Relaxed structures from a DFT study of Ru at the coincidence interface of Cu(111) with Al-terminated α-Al2O3(0001)

They can include metastable forms and reference structures, such as a clean host or a free molecule. Learned potentials proposed many of the starting structures, and made any amorphous part.

A periodic cell (Al32Cu94O48Ru), relaxed in r2SCAN with the first 29 atoms held:
175
Lattice="8.8491 2.1896 0 -6.3208 6.5688 0 0 0 25.072" pbc="T T T"
O 0.329 1.472 20.946
O -5.209 5.547 20.946
O 1.09 8.306 20.946
O -2.054 2.278 20.986
O 4.766 2.576 20.965
O 2.378 3.343 20.965
O -0.176 3.919 20.971
O -2.837 4.761 20.971
O 4.236 5.027 20.965
O 1.584 5.838 20.986
O -0.777 6.645 20.971
O -3.319 7.209 20.986
Al 1.89 1.812 21.514
Al 6.335 2.918 21.514
Al -1.263 5.108 21.515
Al 3.155 6.215 21.514
Cu -2.489 2.88 23.58
Cu 0.013 2.957 23.582
Cu -3.765 5.079 23.582
Cu 1.279 5.161 23.58
Cu -2.58 7.284 23.58
Cu -0.038 7.289 23.582
Cu 2.517 2.939 23.73
Cu 5.046 2.898 23.73
Cu 3.817 5.109 23.73
Cu 1.235 0.764 23.788
Cu 7.571 2.875 23.788
Cu 2.574 7.307 23.788
Cu -1.263 5.108 23.91
Cu -1.24 2.227 0.643
Cu -3.766 6.557 0.647
Cu 1.246 6.58 0.646
Cu 0.01 0.011 0.73
Cu 1.259 2.218 0.683
Cu 3.788 2.196 0.662
Cu 6.324 2.177 0.687
Cu -2.55 4.355 0.686
Cu 0.057 4.384 0.684
Cu 2.541 4.407 0.659
Cu 5.082 4.379 0.658
Cu -1.27 6.623 0.681
Cu 3.828 6.586 0.684
Cu 0.02 1.488 2.739
Cu 2.539 1.473 2.715
Cu 5.067 1.49 2.741
Cu -1.245 3.674 2.719
Cu 1.294 3.671 2.74
Cu 3.81 3.672 2.718
Cu 6.347 3.666 2.713
Cu 5.067 5.847 2.742
Cu -5.034 5.854 2.742
Cu -2.509 5.852 2.721
Cu 0.012 5.859 2.72
Cu 2.542 5.867 2.713
Cu 1.276 8.045 2.743
Cu 1.289 0.76 4.798
Cu -2.501 2.946 4.785
Cu 0.019 2.956 4.787
Cu 2.553 2.954 4.787
Cu 5.078 2.955 4.788
Cu 7.614 2.956 4.794
Cu -3.767 5.14 4.79
Cu -1.241 5.141 4.79
Cu 1.289 5.149 4.787
Cu 3.812 5.143 4.793
Cu -2.512 7.328 4.782
Cu 0.024 7.327 4.788
Cu 2.55 7.329 4.803
Cu 1.286 2.236 6.84
Cu 3.807 2.231 6.842
Cu 6.355 2.231 6.834
Cu -2.502 4.422 6.844
Cu 0.026 4.423 6.842
Cu -1.234 6.612 6.839
Cu 0.032 0.043 6.864
Cu -1.235 2.233 6.869
Cu 2.564 4.434 6.854
Cu 5.09 4.411 6.851
Cu -3.765 6.609 6.867
Cu 1.295 6.61 6.877
Cu 3.822 6.616 6.858
Cu 0.043 1.505 8.928
Cu 2.523 1.519 8.923
Cu 5.076 1.529 8.86
Cu -1.253 3.716 8.913
Cu 1.312 3.733 8.873
Cu 3.825 3.696 8.903
Cu 6.379 3.684 8.939
Cu 5.095 5.847 8.885
Cu -5.028 5.894 8.939
Cu -2.465 5.897 8.906
Cu 0.036 5.865 8.913
Cu 1.321 8.091 8.916
Cu 2.579 5.91 8.973
Cu 0.095 3.043 10.844
Cu -3.713 5.062 10.829
Cu -0.008 7.409 10.825
Cu 2.516 3 10.956
Cu 5.112 2.991 10.966
Cu 3.868 5.151 11.013
Cu 1.264 0.767 11.132
Cu -2.457 2.966 11.069
Cu 7.654 2.967 11.07
Cu -1.194 5.18 11.107
Cu 1.32 5.185 11.067
Ru -2.51 7.384 11.054
Cu 2.57 7.375 11.113
Cu -0.81 2.446 12.852
Cu 3.783 3.57 12.864
Cu -3.803 6.024 12.875
Cu 0.79 6.803 12.853
Al 1.258 4.343 13.641
Al 5.667 5.474 13.641
Al -1.884 7.643 13.598
Al 2.525 8.75 13.649
O 0.756 2.835 14.304
O 5.195 3.958 14.336
O -4.24 4.481 14.291
O 2.812 4.69 14.33
O -0.329 7.97 14.312
O -1.071 1.154 14.365
O 3.378 2.248 14.371
O -1.63 3.605 14.351
O 0.206 5.526 14.352
O -2.388 6.161 14.382
O -4.796 6.895 14.395
O 2.047 7.244 14.363
Al 1.893 1.828 15.298
Al 6.304 2.892 15.286
Al -1.271 5.1 15.297
Al 3.17 6.189 15.286
Al -0.641 2.543 15.63
Al 3.791 3.633 15.628
Al -3.79 5.84 15.639
Al 0.627 6.922 15.626
O 0.516 1.485 16.549
O 7.299 1.887 16.543
O 4.943 2.568 16.547
O 2.283 3.185 16.542
O -0.286 4.077 16.543
O 6.705 4.268 16.544
O -2.644 4.759 16.549
O 4.146 5.174 16.532
O 1.787 5.853 16.541
O 3.555 7.551 16.545
O 2.872 0.802 16.564
O -0.87 6.459 16.552
Al 1.26 4.375 17.46
Al 5.687 5.464 17.461
Al -1.898 7.656 17.463
Al 2.527 8.751 17.452
Al 1.896 1.821 17.907
Al 6.319 2.913 17.902
Al -1.266 5.103 17.908
Al 3.16 6.198 17.901
O -0.978 1.035 18.757
O 3.449 2.128 18.77
O 0.853 3.015 18.761
O -1.777 3.606 18.768
O 5.278 4.107 18.766
O -4.135 4.316 18.759
O 2.649 4.702 18.764
O 0.288 5.409 18.767
O -2.304 6.296 18.77
O -4.935 6.89 18.759
O 2.116 7.388 18.757
O -0.512 7.984 18.761
Al -0.635 2.552 19.799
Al 3.793 3.647 19.808
Al -3.791 5.838 19.799
Al 0.634 6.929 19.799
Al 4.432 1.099 20.038
Al 1.266 4.369 20.038
Al 5.681 5.475 20.038
Al 2.529 8.757 20.022

A periodic cell (Al32Cu94O48Ru, net moment 0.8 μB), relaxed in r2SCAN with the first 29 atoms held:
175
Lattice="8.8491 2.1896 0 -6.3208 6.5688 0 0 0 25.072" pbc="T T T"
O 0.329 1.472 20.946
O -5.209 5.547 20.946
O 1.09 8.306 20.946
O -2.054 2.278 20.986
O 4.766 2.576 20.965
O 2.378 3.343 20.965
O -0.176 3.919 20.971
O -2.837 4.761 20.971
O 4.236 5.027 20.965
O 1.584 5.838 20.986
O -0.777 6.645 20.971
O -3.319 7.209 20.986
Al 1.89 1.812 21.514
Al 6.335 2.918 21.514
Al -1.263 5.108 21.515
Al 3.155 6.215 21.514
Cu -2.489 2.88 23.58
Cu 0.013 2.957 23.582
Cu -3.765 5.079 23.582
Cu 1.279 5.161 23.58
Cu -2.58 7.284 23.58
Cu -0.038 7.289 23.582
Cu 2.517 2.939 23.73
Cu 5.046 2.898 23.73
Cu 3.817 5.109 23.73
Cu 1.235 0.764 23.788
Cu 7.571 2.875 23.788
Cu 2.574 7.307 23.788
Cu -1.263 5.108 23.91
Cu -1.273 2.221 0.645
Cu -3.799 6.549 0.649
Cu 1.213 6.573 0.643
Cu 1.225 2.214 0.684
Cu 3.755 2.189 0.66
Cu 6.293 2.174 0.688
Cu 8.828 2.195 0.729
Cu -2.581 4.35 0.681
Cu 0.025 4.376 0.688
Cu 2.509 4.401 0.657
Cu 5.048 4.373 0.662
Cu -1.305 6.62 0.68
Cu 3.794 6.579 0.687
Cu -0.047 1.474 2.74
Cu 2.475 1.461 2.714
Cu 5.002 1.478 2.741
Cu -1.307 3.662 2.722
Cu 1.23 3.659 2.741
Cu 3.746 3.657 2.719
Cu 6.285 3.657 2.717
Cu -5.097 5.843 2.743
Cu -2.571 5.841 2.722
Cu -0.054 5.848 2.718
Cu 5.004 5.837 2.738
Cu 2.479 5.854 2.713
Cu 1.212 8.032 2.742
Cu 1.195 0.742 4.799
Cu -2.596 2.934 4.783
Cu -0.071 2.935 4.787
Cu 2.46 2.934 4.788
Cu 4.986 2.938 4.789
Cu 7.516 2.934 4.799
Cu -3.86 5.125 4.79
Cu -1.334 5.124 4.794
Cu 1.193 5.133 4.784
Cu 3.72 5.123 4.79
Cu -2.604 7.311 4.786
Cu -0.073 7.308 4.79
Cu 2.455 7.311 4.799
Cu 1.17 2.205 6.848
Cu 3.686 2.208 6.847
Cu 6.226 2.205 6.843
Cu -2.629 4.403 6.845
Cu -0.093 4.393 6.84
Cu 2.439 4.411 6.844
Cu 4.968 4.392 6.849
Cu -1.36 2.21 6.859
Cu 8.753 2.206 6.862
Cu -3.888 6.59 6.872
Cu -1.36 6.585 6.851
Cu 1.166 6.587 6.875
Cu 3.699 6.598 6.854
Cu -0.12 1.476 8.913
Cu 4.917 1.485 8.875
Cu -1.418 3.695 8.897
Cu 1.18 3.688 8.87
Cu 3.671 3.67 8.895
Cu 6.215 3.661 8.932
Cu -0.119 5.822 8.923
Cu 4.943 5.831 8.886
Cu -5.19 5.872 8.943
Cu -2.629 5.877 8.923
Cu 2.42 5.875 8.944
Cu 1.141 8.056 8.922
Cu 2.402 1.482 8.961
Cu -0.094 3.049 10.798
Cu 4.909 2.911 10.934
Cu -3.919 5.048 10.853
Cu -0.219 7.332 10.856
Cu 2.373 2.988 11.021
Cu 3.694 5.13 10.974
Ru 1.068 0.752 11.148
Cu -2.638 2.921 11.091
Cu 7.411 2.926 11.05
Cu 1.14 5.146 11.061
Cu -1.425 5.154 11.081
Cu 2.366 7.315 11.05
Cu -2.673 7.353 11.082
Cu -0.78 2.378 12.84
Cu 3.786 3.662 12.867
Cu -3.745 6.089 12.879
Cu 0.775 6.8 12.85
Al 4.46 1.103 13.643
Al 1.274 4.343 13.649
Al -6.278 6.565 13.604
Al -3.165 3.291 13.651
O 0.778 2.838 14.32
O -1.597 3.6 14.325
O 5.214 3.961 14.344
O -4.211 4.48 14.32
O 2.823 4.698 14.348
O 2.069 7.25 14.342
O -0.303 7.981 14.305
O -1.036 1.138 14.379
O 3.387 2.264 14.355
O 0.227 5.529 14.362
O -2.355 6.16 14.35
O -4.762 6.893 14.405
Al 1.91 1.83 15.305
Al 6.332 2.9 15.29
Al -1.249 5.093 15.293
Al 3.184 6.202 15.286
Al -0.619 2.538 15.624
Al 3.808 3.644 15.635
Al -3.78 5.836 15.641
Al 0.651 6.924 15.624
O 7.31 1.886 16.547
O 4.958 2.568 16.541
O 2.302 3.185 16.547
O -0.273 4.075 16.542
O 6.722 4.272 16.543
O -2.626 4.759 16.541
O 4.158 5.178 16.541
O 1.801 5.856 16.543
O -0.858 6.463 16.541
O 2.893 0.801 16.557
O 0.535 1.485 16.556
O 3.567 7.556 16.551
Al -3.149 3.276 17.462
Al 1.272 4.376 17.461
Al -6.312 6.564 17.455
Al -1.884 7.656 17.464
Al 1.905 1.821 17.91
Al 6.328 2.914 17.903
Al -1.256 5.104 17.905
Al 3.169 6.199 17.903
O -0.971 1.036 18.757
O 3.458 2.128 18.769
O 0.859 3.016 18.762
O -1.771 3.608 18.767
O 5.285 4.107 18.765
O -4.126 4.318 18.759
O 2.655 4.703 18.766
O 0.295 5.411 18.765
O -2.297 6.296 18.768
O -4.927 6.891 18.761
O 2.123 7.389 18.759
O -0.506 7.984 18.76
Al -0.632 2.552 19.8
Al 3.795 3.648 19.809
Al -3.788 5.839 19.8
Al 0.637 6.929 19.8
Al 4.434 1.099 20.039
Al 1.268 4.369 20.038
Al 5.683 5.476 20.038
Al -6.319 6.567 20.023

A periodic cell (Al32Cu94O48Ru), relaxed in r2SCAN with the first 29 atoms held:
175
Lattice="8.8491 2.1896 0 -6.3208 6.5688 0 0 0 25.072" pbc="T T T"
O 0.329 1.472 20.946
O -5.209 5.547 20.946
O 1.09 8.306 20.946
O -2.054 2.278 20.986
O 4.766 2.576 20.965
O 2.378 3.343 20.965
O -0.176 3.919 20.971
O -2.837 4.761 20.971
O 4.236 5.027 20.965
O 1.584 5.838 20.986
O -0.777 6.645 20.971
O -3.319 7.209 20.986
Al 1.89 1.812 21.514
Al 6.335 2.918 21.514
Al -1.263 5.108 21.515
Al 3.155 6.215 21.514
Cu -2.489 2.88 23.58
Cu 0.013 2.957 23.582
Cu -3.765 5.079 23.582
Cu 1.279 5.161 23.58
Cu -2.58 7.284 23.58
Cu -0.038 7.289 23.582
Cu 2.517 2.939 23.73
Cu 5.046 2.898 23.73
Cu 3.817 5.109 23.73
Cu 1.235 0.764 23.788
Cu 7.571 2.875 23.788
Cu 2.574 7.307 23.788
Cu -1.263 5.108 23.91
Cu -1.259 2.216 0.643
Cu -3.786 6.544 0.646
Cu 1.227 6.567 0.645
Cu 1.239 2.207 0.684
Cu 3.768 2.182 0.659
Cu 6.306 2.165 0.685
Cu 8.84 2.188 0.729
Cu -2.568 4.342 0.679
Cu 0.038 4.372 0.685
Cu 2.523 4.397 0.657
Cu 5.062 4.365 0.658
Cu -1.289 6.612 0.683
Cu 3.808 6.573 0.686
Cu 2.502 1.449 2.713
Cu -0.021 1.462 2.738
Cu 5.03 1.466 2.739
Cu 1.257 3.648 2.739
Cu 3.772 3.646 2.716
Cu 6.313 3.644 2.712
Cu -1.282 3.654 2.717
Cu -5.071 5.831 2.739
Cu -2.545 5.829 2.717
Cu -0.025 5.836 2.722
Cu 2.507 5.845 2.715
Cu 5.031 5.82 2.734
Cu 1.238 8.022 2.742
Cu 1.232 0.728 4.795
Cu -2.555 2.915 4.779
Cu -0.036 2.923 4.781
Cu 2.499 2.918 4.786
Cu 5.028 2.921 4.784
Cu 7.555 2.921 4.8
Cu -3.823 5.103 4.779
Cu -1.297 5.11 4.791
Cu 1.234 5.116 4.786
Cu 3.759 5.105 4.788
Cu -2.565 7.294 4.778
Cu -0.032 7.295 4.793
Cu 2.495 7.298 4.801
Cu 1.207 2.199 6.834
Cu 3.746 2.188 6.835
Cu 6.287 2.187 6.848
Cu -2.576 4.378 6.837
Cu -0.047 4.386 6.84
Cu 2.493 4.391 6.845
Cu 5.024 4.367 6.845
Cu -3.84 6.553 6.848
Cu -1.307 6.571 6.843
Cu 3.747 6.563 6.847
Cu -1.312 2.195 6.864
Cu 8.805 2.188 6.861
Cu 1.22 6.568 6.881
Cu -0.083 1.441 8.922
Cu 4.993 1.472 8.877
Cu -1.343 3.667 8.912
Cu 1.229 3.698 8.872
Cu 3.748 3.669 8.9
Cu -5.137 5.817 8.926
Cu -2.544 5.843 8.91
Cu -0.054 5.813 8.925
Cu 5.016 5.805 8.878
Cu 1.212 8.034 8.939
Ru 2.441 1.462 8.974
Cu 6.282 3.636 8.955
Cu 2.484 5.86 8.961
Cu 0.021 2.985 10.813
Cu -3.817 5.029 10.822
Cu -0.149 7.322 10.847
Cu 5.002 2.898 10.962
Cu 2.466 2.982 11.016
Cu 3.78 5.125 10.988
Cu 1.179 0.707 11.129
Cu -2.556 2.901 11.088
Cu 7.56 2.908 11.108
Cu -1.318 5.109 11.112
Cu 1.23 5.135 11.081
Cu -2.591 7.307 11.098
Cu 2.48 7.332 11.094
Cu -0.826 2.448 12.85
Cu 3.805 3.662 12.878
Cu -3.779 6.037 12.859
Cu 0.798 6.827 12.852
Al 1.272 4.351 13.642
Al -6.314 6.567 13.632
Al -1.866 7.66 13.636
Al -3.174 3.301 13.651
O 3.379 2.266 14.341
O 0.762 2.844 14.307
O -4.23 4.486 14.315
O -0.315 7.986 14.317
O -1.058 1.158 14.371
O -1.62 3.613 14.356
O 5.204 3.973 14.352
O 2.813 4.702 14.361
O 0.217 5.536 14.355
O -2.373 6.166 14.365
O -4.777 6.904 14.373
O 2.057 7.253 14.364
Al 1.898 1.835 15.29
Al 6.318 2.906 15.295
Al -1.258 5.106 15.299
Al 3.175 6.202 15.296
Al -0.631 2.549 15.629
Al 3.797 3.648 15.636
Al -3.786 5.842 15.634
Al 0.639 6.928 15.629
O 2.882 0.808 16.549
O 0.525 1.487 16.546
O 7.303 1.892 16.548
O 4.947 2.573 16.544
O 2.29 3.187 16.542
O -0.278 4.083 16.546
O 6.714 4.275 16.549
O -2.636 4.767 16.548
O 4.151 5.182 16.546
O -0.864 6.467 16.548
O 3.562 7.562 16.548
O 1.793 5.862 16.55
Al -3.155 3.282 17.464
Al 1.267 4.379 17.462
Al -6.318 6.567 17.454
Al -1.893 7.66 17.463
Al 1.899 1.824 17.904
Al 6.323 2.918 17.906
Al -1.261 5.107 17.908
Al 3.164 6.202 17.906
O -0.974 1.038 18.758
O 3.452 2.13 18.767
O 0.856 3.017 18.76
O -1.774 3.611 18.769
O 5.281 4.11 18.768
O -4.131 4.32 18.762
O 2.651 4.704 18.767
O 0.291 5.412 18.769
O -2.302 6.3 18.768
O -4.93 6.894 18.758
O 2.119 7.392 18.759
O -0.51 7.987 18.761
Al -0.633 2.553 19.8
Al 3.794 3.648 19.809
Al -3.789 5.841 19.8
Al 0.635 6.93 19.801
Al 4.433 1.099 20.038
Al 1.267 4.369 20.038
Al 5.682 5.476 20.039
Al -6.32 6.568 20.023

A periodic cell (Al32Cu94O48Ru), relaxed in r2SCAN with the first 29 atoms held:
175
Lattice="8.8491 2.1896 0 -6.3208 6.5688 0 0 0 25.072" pbc="T T T"
O 0.329 1.472 20.946
O -5.209 5.547 20.946
O 1.09 8.306 20.946
O -2.054 2.278 20.986
O 4.766 2.576 20.965
O 2.378 3.343 20.965
O -0.176 3.919 20.971
O -2.837 4.761 20.971
O 4.236 5.027 20.965
O 1.584 5.838 20.986
O -0.777 6.645 20.971
O -3.319 7.209 20.986
Al 1.89 1.812 21.514
Al 6.335 2.918 21.514
Al -1.263 5.108 21.515
Al 3.155 6.215 21.514
Cu -2.489 2.88 23.58
Cu 0.013 2.957 23.582
Cu -3.765 5.079 23.582
Cu 1.279 5.161 23.58
Cu -2.58 7.284 23.58
Cu -0.038 7.289 23.582
Cu 2.517 2.939 23.73
Cu 5.046 2.898 23.73
Cu 3.817 5.109 23.73
Cu 1.235 0.764 23.788
Cu 7.571 2.875 23.788
Cu 2.574 7.307 23.788
Cu -1.263 5.108 23.91
Cu -1.258 2.215 0.646
Cu -3.786 6.544 0.645
Cu 1.227 6.566 0.644
Cu 1.238 2.207 0.686
Cu 3.769 2.182 0.66
Cu 6.307 2.165 0.685
Cu 8.843 2.189 0.729
Cu -2.566 4.341 0.682
Cu 0.04 4.371 0.685
Cu 2.524 4.396 0.659
Cu 5.061 4.366 0.659
Cu -1.291 6.612 0.683
Cu 3.809 6.573 0.688
Cu 2.504 1.449 2.712
Cu -0.02 1.462 2.742
Cu 5.032 1.465 2.741
Cu 1.258 3.647 2.74
Cu 3.774 3.646 2.719
Cu 6.313 3.643 2.713
Cu -1.277 3.652 2.72
Cu -5.069 5.832 2.744
Cu -2.547 5.828 2.718
Cu -0.026 5.837 2.72
Cu 2.507 5.844 2.714
Cu 5.034 5.821 2.738
Cu 1.241 8.021 2.739
Cu 1.236 0.726 4.797
Cu -2.55 2.913 4.784
Cu -0.031 2.919 4.787
Cu 2.501 2.917 4.787
Cu 5.03 2.921 4.785
Cu 7.555 2.917 4.8
Cu -3.821 5.103 4.787
Cu -1.296 5.109 4.789
Cu 1.234 5.116 4.782
Cu 3.762 5.106 4.789
Cu -2.563 7.293 4.78
Cu -0.027 7.294 4.791
Cu 2.496 7.297 4.803
Cu 1.222 2.188 6.845
Cu 3.742 2.186 6.837
Cu 6.281 2.184 6.85
Cu -2.574 4.376 6.84
Cu -0.043 4.376 6.835
Cu 2.491 4.392 6.843
Cu -1.303 6.57 6.841
Cu -1.303 2.186 6.869
Cu 8.808 2.191 6.865
Cu 5.02 4.364 6.852
Cu -3.834 6.563 6.859
Cu 1.225 6.564 6.878
Cu 3.751 6.568 6.852
Cu 2.463 1.435 8.929
Cu -0.033 1.45 8.93
Cu 4.978 1.469 8.874
Cu 3.734 3.642 8.902
Cu 6.295 3.631 8.948
Cu -1.345 3.664 8.899
Cu 1.23 3.678 8.869
Cu -5.12 5.838 8.927
Cu -0.052 5.811 8.91
Cu 5.012 5.8 8.877
Cu -2.551 5.85 8.9
Cu 1.222 8.04 8.929
Cu 2.491 5.859 8.961
Cu -0.032 2.998 10.826
Cu -3.818 5.032 10.822
Cu -0.139 7.322 10.832
Cu 5.028 2.898 10.953
Ru 2.445 2.952 11.004
Cu 3.782 5.133 10.988
Cu 1.193 0.715 11.125
Cu -2.571 2.898 11.083
Cu 7.571 2.899 11.087
Cu -1.338 5.116 11.07
Cu 1.196 5.154 11.078
Cu -2.596 7.296 11.071
Cu 2.478 7.326 11.082
Cu -0.85 2.412 12.847
Cu -3.787 6.068 12.849
Cu 0.812 6.848 12.85
Cu 3.884 3.651 12.889
Al 4.443 1.104 13.643
Al 1.29 4.33 13.621
Al -6.308 6.562 13.64
Al -3.168 3.312 13.651
O 0.765 2.844 14.325
O -4.23 4.49 14.313
O 0.228 5.53 14.331
O -2.369 6.163 14.344
O -0.317 7.988 14.305
O -1.056 1.153 14.37
O 3.382 2.27 14.366
O -1.613 3.611 14.352
O 5.21 3.981 14.355
O 2.818 4.7 14.363
O -4.776 6.906 14.38
O 2.059 7.254 14.37
Al 1.897 1.836 15.301
Al 6.319 2.904 15.297
Al -1.247 5.107 15.285
Al 3.177 6.197 15.296
Al -0.626 2.553 15.628
Al 3.792 3.65 15.644
Al -3.785 5.841 15.632
Al 0.644 6.923 15.623
O 7.304 1.89 16.544
O 4.95 2.575 16.545
O -0.276 4.087 16.544
O 6.717 4.276 16.546
O -2.632 4.767 16.54
O 4.154 5.183 16.548
O -0.863 6.469 16.535
O 3.564 7.561 16.548
O 2.884 0.804 16.551
O 0.524 1.486 16.551
O 2.292 3.185 16.554
O 1.794 5.861 16.55
Al -3.151 3.283 17.463
Al 1.267 4.38 17.465
Al -6.317 6.566 17.454
Al -1.891 7.659 17.462
Al 1.9 1.824 17.909
Al 6.323 2.918 17.906
Al -1.26 5.106 17.903
Al 3.166 6.202 17.907
O -0.974 1.037 18.758
O 3.454 2.129 18.768
O 0.855 3.017 18.762
O -1.773 3.611 18.766
O 5.282 4.11 18.767
O -4.129 4.321 18.76
O 2.652 4.705 18.769
O 0.291 5.413 18.767
O -2.3 6.299 18.765
O -4.93 6.893 18.76
O 2.12 7.392 18.759
O -0.509 7.986 18.759
Al -0.633 2.554 19.801
Al 3.794 3.649 19.81
Al -3.788 5.84 19.801
Al 0.636 6.93 19.801
Al 4.433 1.099 20.038
Al 1.267 4.369 20.039
Al 5.682 5.476 20.039
Al -6.319 6.568 20.024

A periodic cell (Al32Cu94O48Ru, net moment 0.9 μB), relaxed in r2SCAN with the first 29 atoms held:
175
Lattice="8.8491 2.1896 0 -6.3208 6.5688 0 0 0 25.072" pbc="T T T"
O 0.329 1.472 20.946
O -5.209 5.547 20.946
O 1.09 8.306 20.946
O -2.054 2.278 20.986
O 4.766 2.576 20.965
O 2.378 3.343 20.965
O -0.176 3.919 20.971
O -2.837 4.761 20.971
O 4.236 5.027 20.965
O 1.584 5.838 20.986
O -0.777 6.645 20.971
O -3.319 7.209 20.986
Al 1.89 1.812 21.514
Al 6.335 2.918 21.514
Al -1.263 5.108 21.515
Al 3.155 6.215 21.514
Cu -2.489 2.88 23.58
Cu 0.013 2.957 23.582
Cu -3.765 5.079 23.582
Cu 1.279 5.161 23.58
Cu -2.58 7.284 23.58
Cu -0.038 7.289 23.582
Cu 2.517 2.939 23.73
Cu 5.046 2.898 23.73
Cu 3.817 5.109 23.73
Cu 1.235 0.764 23.788
Cu 7.571 2.875 23.788
Cu 2.574 7.307 23.788
Cu -1.263 5.108 23.91
Cu -1.25 2.213 0.647
Cu -3.775 6.541 0.647
Cu 1.236 6.563 0.647
Cu 1.247 2.204 0.688
Cu 3.778 2.18 0.66
Cu 6.316 2.162 0.688
Cu -2.557 4.34 0.686
Cu 0.047 4.369 0.686
Cu 2.532 4.393 0.66
Cu 5.071 4.365 0.66
Cu -1.279 6.609 0.686
Cu 3.818 6.573 0.688
Cu 2.53 8.755 0.732
Cu 2.521 1.444 2.716
Cu -0.003 1.458 2.746
Cu 5.048 1.463 2.745
Cu -1.261 3.647 2.724
Cu 1.277 3.642 2.745
Cu 3.791 3.641 2.717
Cu 6.329 3.639 2.716
Cu -5.051 5.829 2.745
Cu -2.526 5.824 2.724
Cu -0.009 5.831 2.724
Cu 2.524 5.839 2.716
Cu 5.049 5.819 2.744
Cu 1.258 8.015 2.744
Cu 1.262 0.72 4.803
Cu -2.526 2.907 4.787
Cu -0.006 2.914 4.793
Cu 2.529 2.909 4.793
Cu 5.051 2.915 4.793
Cu 7.58 2.912 4.803
Cu -3.792 5.1 4.794
Cu -1.268 5.099 4.798
Cu 1.26 5.107 4.788
Cu 3.785 5.096 4.792
Cu -2.538 7.285 4.788
Cu -0.006 7.286 4.793
Cu 2.523 7.289 4.803
Cu 1.255 2.179 6.849
Cu 6.312 2.175 6.849
Cu 3.788 6.557 6.848
Cu -1.272 2.182 6.88
Cu 3.774 2.172 6.853
Cu -2.535 4.369 6.853
Cu -0.009 4.366 6.853
Cu 2.523 4.379 6.853
Cu 5.059 4.359 6.853
Cu -3.796 6.554 6.879
Cu -1.271 6.555 6.853
Cu 1.253 6.554 6.88
Cu 2.521 8.746 6.86
Cu 0.004 1.43 8.916
Cu 5.016 1.455 8.878
Cu -1.3 3.65 8.94
Cu 3.785 3.633 8.893
Cu 1.285 3.656 8.877
Cu -5.082 5.819 8.917
Cu -2.508 5.838 8.941
Cu -0.009 5.79 8.941
Cu 5.055 5.79 8.878
Cu 1.261 8.03 8.918
Cu 2.497 1.439 8.96
Cu 6.329 3.616 8.96
Cu 2.527 5.847 8.957
Cu 0.09 2.928 10.826
Cu -3.824 5 10.832
Cu -0.076 7.349 10.829
Cu 2.517 2.925 10.968
Cu 5.036 2.885 10.966
Cu 3.806 5.09 10.961
Cu 1.247 0.674 11.094
Cu -2.546 2.867 11.088
Cu 7.621 2.915 11.096
Cu 1.293 5.104 11.091
Cu -2.56 7.308 11.086
Cu 2.494 7.315 11.091
Ru -1.271 5.09 11.175
Cu -0.849 2.508 12.855
Cu 3.791 3.646 12.861
Cu -3.723 6.038 12.857
Cu 0.781 6.77 12.857
Al -3.17 3.305 13.644
Al 1.25 4.356 13.645
Al -6.319 6.567 13.62
Al -1.87 7.659 13.643
O -1.063 1.165 14.347
O 3.375 2.266 14.339
O 0.757 2.846 14.307
O 5.198 3.976 14.339
O -4.231 4.487 14.307
O 2.806 4.7 14.34
O -4.777 6.904 14.347
O 2.05 7.252 14.348
O -0.316 7.987 14.306
O -1.629 3.617 14.384
O 0.211 5.536 14.384
O -2.371 6.169 14.383
Al 1.894 1.832 15.283
Al 6.315 2.91 15.283
Al -1.263 5.107 15.322
Al 3.171 6.2 15.284
Al -0.633 2.551 15.632
Al 3.793 3.647 15.628
Al -3.792 5.84 15.632
Al 0.636 6.931 15.632
O 2.877 0.808 16.545
O 0.522 1.484 16.538
O 7.303 1.897 16.538
O 4.945 2.573 16.536
O 2.287 3.188 16.536
O 6.711 4.274 16.545
O 4.148 5.183 16.536
O 1.792 5.862 16.546
O 3.555 7.563 16.538
O -0.282 4.081 16.557
O -2.643 4.771 16.557
O -0.865 6.47 16.557
Al 4.423 1.094 17.463
Al 1.266 4.379 17.463
Al 5.69 5.471 17.463
Al -6.32 6.567 17.453
Al 1.898 1.824 17.902
Al 6.321 2.918 17.902
Al -1.263 5.108 17.919
Al 3.162 6.202 17.902
O -0.975 1.038 18.755
O 3.451 2.131 18.764
O 0.855 3.016 18.759
O -1.777 3.609 18.77
O 5.279 4.11 18.764
O -4.134 4.319 18.759
O 2.651 4.704 18.764
O 0.292 5.413 18.77
O -2.305 6.302 18.77
O -4.932 6.893 18.755
O 2.117 7.393 18.755
O -0.511 7.988 18.759
Al -0.633 2.553 19.801
Al 3.793 3.648 19.81
Al -3.791 5.84 19.802
Al 0.635 6.931 19.802
Al 4.433 1.1 20.04
Al 1.267 4.369 20.04
Al 5.681 5.476 20.04
Al -6.32 6.568 20.023
